Relaxed crystal structures

RbCr2F6 (I-4m2), relaxed in r2SCAN+U:
{"group": "I-4m2", "cell": {"a": 5.574, "c": 8.534}, "sites": [["Rb", "2c", 0, 0.5, 0.25], ["Cr", "2a", 0, 0, 0], ["Cr", "2b", 0, 0, 0.5], ["F", "4e", 0, 0, 0.2761], ["F", "8g", 0.254, 0.254, 0]]}

RbPdCrF6 (F-43m), relaxed in HSE06:
{"group": "F-43m", "cell": {"a": 8.21}, "sites": [["Rb", "4c", 0.25, 0.25, 0.25], ["Pd", "4a", 0, 0, 0], ["Cr", "4b", 0.5, 0.5, 0.5], ["F", "24f", 0.266, 0, 0]]}

Rb3Cr4F12 (R-3m), relaxed in r2SCAN+U:
{"group": "R-3m", "cell": {"a": 11.643, "c": 7.216}, "sites": [["Rb", "9d", 0.5, 0, 0.5], ["Cr", "3a", 0, 0, 0], ["Cr", "9e", 0.5, 0, 0], ["F", "18h", 0.0794, 0.1588, 0.1499], ["F", "18g", 0.2549, 0, 0.5]]}

LiPdCrF6 (P-31c), relaxed in r2SCAN+U:
{"group": "P-31c", "cell": {"a": 5.067, "c": 9.229}, "sites": [["Li", "2c", "1/3", "2/3", 0.25], ["Pd", "2b", 0, 0, 0], ["Cr", "2d", "2/3", "1/3", 0.25], ["F", "12i", 0.3605, 0.0122, 0.1358]]}

RbPdCrF6 (Pnma), relaxed in r2SCAN+U:
{"group": "Pnma", "cell": {"a": 7.187, "b": 7.377, "c": 10.294}, "sites": [["Rb", "4c", 0.9811, 0.25, 0.6228], ["Pd", "4c", 0.7991, 0.25, 0.2689], ["Cr", "4a", 0, 0, 0], ["F", "8d", 0.733, 0.0523, 0.4209], ["F", "4c", 0.0644, 0.25, 0.3587], ["F", "8d", 0.8817, -0.0008, 0.1648], ["F", "4c", 0.9363, 0.25, 0.9762]]}

RbPdCrF6 (Imma), relaxed in r2SCAN+U:
{"group": "Imma", "cell": {"a": 7.492, "b": 7.336, "c": 10.33}, "sites": [["Rb", "4e", 0, 0.25, 0.6135], ["Pd", "4a", 0, 0, 0], ["Cr", "4c", 0.25, 0.25, 0.25], ["F", "4e", 0, 0.25, 0.8922], ["F", "4e", 0, 0.25, 0.285], ["F", "16j", 0.2301, 0.0664, 0.1218]]}
